Relaxed structures from a DFT study of CHCHCHCHC adsorbed on Al-terminated γ-TiAl(110)

They can include metastable forms and reference structures, such as a clean host or a free molecule. Learned potentials proposed many of the starting structures, and made any amorphous part.

A slab (Al48C5H4Ti36), relaxed in rev-vdW-DF2 with the first 48 atoms held:
93
Lattice="12.1905 0 0 -4.0635 11.2331 0 0 0 25" pbc="T T F"
Al 0 1.404 6
Al 4.064 1.404 6
Al 8.127 1.404 6
Al 0 4.212 6
Al 4.064 4.212 6
Al 8.127 4.212 6
Al 0 7.021 6
Al 4.064 7.021 6
Al 8.127 7.021 6
Al 0 9.829 6
Al 4.064 9.829 6
Al 8.127 9.829 6
Ti 2.032 0 7.404
Ti 6.095 0 7.404
Ti 10.159 0 7.404
Ti 2.032 2.808 7.404
Ti 6.095 2.808 7.404
Ti 10.159 2.808 7.404
Ti -2.032 5.617 7.404
Ti 2.032 5.617 7.404
Ti 6.095 5.617 7.404
Ti -2.032 8.425 7.404
Ti 2.032 8.425 7.404
Ti 6.095 8.425 7.404
Al 0 1.404 8.808
Al 4.064 1.404 8.808
Al 8.127 1.404 8.808
Al 0 4.212 8.808
Al 4.064 4.212 8.808
Al 8.127 4.212 8.808
Al 0 7.021 8.808
Al 4.064 7.021 8.808
Al 8.127 7.021 8.808
Al 0 9.829 8.808
Al 4.064 9.829 8.808
Al 8.127 9.829 8.808
Ti 2.032 0 10.212
Ti 6.095 0 10.212
Ti 10.159 0 10.212
Ti 2.032 2.808 10.212
Ti 6.095 2.808 10.212
Ti 10.159 2.808 10.212
Ti -2.032 5.617 10.212
Ti 2.032 5.617 10.212
Ti 6.095 5.617 10.212
Ti -2.032 8.425 10.212
Ti 2.032 8.425 10.212
Ti 6.095 8.425 10.212
Al 4.061 1.42 11.628
Al 8.131 1.407 11.629
Al -0.001 4.194 11.647
Al 4.056 4.225 11.637
Al 8.135 4.217 11.636
Al -0.001 7.01 11.625
Al 4.056 7.027 11.636
Al 8.135 7.019 11.629
Al 0.001 9.837 11.62
Al 4.062 9.82 11.634
Al 8.127 9.835 11.635
Al -0.001 1.407 11.65
Ti -2.012 8.429 13.007
Ti 1.983 8.436 13.033
Ti 2.06 0.01 13.052
Ti 6.088 0.045 13.069
Ti 2.075 2.801 13.095
Ti 10.115 2.787 13.093
Ti 6.099 2.881 13.106
Ti 2.019 5.614 13.06
Ti 6.104 5.627 13.075
Ti 10.16 5.602 13.055
Ti 6.124 8.399 13.061
Ti 6.078 11.218 13.064
Al 3.986 7.059 14.336
Al 8.215 7.052 14.347
Al -0.029 9.812 14.343
Al 4.071 9.791 14.335
Al 8.146 9.835 14.347
Al 0.004 1.397 14.356
Al 4.014 1.377 14.439
Al 8.169 1.359 14.419
Al -0.003 4.188 14.357
Al 3.941 4.226 14.434
Al 8.249 4.21 14.434
Al -0.008 7.012 14.351
C 6.089 1.349 14.686
C 6.087 4.317 14.885
H 6.101 5.474 14.964
C 5.996 1.483 16.116
C 6.023 3.973 16.291
H 5.965 0.563 16.72
C 5.979 2.69 16.837
H 6.011 4.805 17.008
H 5.921 2.619 17.926

A slab (Al48C5H4Ti36), relaxed in rev-vdW-DF2 with the first 48 atoms held:
93
Lattice="12.1905 0 0 -4.0635 11.2331 0 0 0 25" pbc="T T F"
Al 0 1.404 6
Al 4.064 1.404 6
Al 8.127 1.404 6
Al 0 4.212 6
Al 4.064 4.212 6
Al 8.127 4.212 6
Al 0 7.021 6
Al 4.064 7.021 6
Al 8.127 7.021 6
Al 0 9.829 6
Al 4.064 9.829 6
Al 8.127 9.829 6
Ti 2.032 0 7.404
Ti 6.095 0 7.404
Ti 10.159 0 7.404
Ti 2.032 2.808 7.404
Ti 6.095 2.808 7.404
Ti 10.159 2.808 7.404
Ti -2.032 5.617 7.404
Ti 2.032 5.617 7.404
Ti 6.095 5.617 7.404
Ti -2.032 8.425 7.404
Ti 2.032 8.425 7.404
Ti 6.095 8.425 7.404
Al 0 1.404 8.808
Al 4.064 1.404 8.808
Al 8.127 1.404 8.808
Al 0 4.212 8.808
Al 4.064 4.212 8.808
Al 8.127 4.212 8.808
Al 0 7.021 8.808
Al 4.064 7.021 8.808
Al 8.127 7.021 8.808
Al 0 9.829 8.808
Al 4.064 9.829 8.808
Al 8.127 9.829 8.808
Ti 2.032 0 10.212
Ti 6.095 0 10.212
Ti 10.159 0 10.212
Ti 2.032 2.808 10.212
Ti 6.095 2.808 10.212
Ti 10.159 2.808 10.212
Ti -2.032 5.617 10.212
Ti 2.032 5.617 10.212
Ti 6.095 5.617 10.212
Ti -2.032 8.425 10.212
Ti 2.032 8.425 10.212
Ti 6.095 8.425 10.212
Al 8.126 1.416 11.599
Al -0.002 4.211 11.625
Al 4.061 4.215 11.64
Al 8.131 4.216 11.606
Al 0.001 7.03 11.639
Al 4.06 7.017 11.635
Al 8.122 7.042 11.619
Al 4.065 9.81 11.608
Al 0.011 1.378 11.659
Al 4.062 1.389 11.659
Al -0.02 9.833 11.664
Al 8.134 9.863 11.658
Ti 1.998 2.809 13.032
Ti 6.148 2.826 13.01
Ti 10.148 2.796 13.011
Ti 2.011 5.631 13.043
Ti 6.143 5.628 13.018
Ti 10.12 5.622 13.002
Ti -2.079 8.435 13.03
Ti 6.079 8.437 13.045
Ti 2.077 11.222 12.977
Ti 10.054 0.009 13.06
Ti 2.083 8.47 13.179
Ti 2.201 0.022 13.384
Al -0.071 1.402 14.348
Al 8.121 1.44 14.342
Al -0.028 4.196 14.348
Al 8.131 4.221 14.347
Al 4.056 4.26 14.337
Al -0.08 6.935 14.342
Al 4.251 1.613 14.445
Al 4.124 6.976 14.351
Al 8.123 7.04 14.353
Al -0.009 9.561 14.446
Al 4.118 9.821 14.408
Al 8.058 9.857 14.352
C 2.02 9.831 14.779
C -0.753 11.223 15.305
H 2.205 0.11 15.488
C 2.147 10.336 16.121
C 4.069 0.39 16.469
H 3.025 10.008 16.71
C 1.295 11.175 16.842
H 3.533 0.971 17.23
H 5.71 0.268 17.824
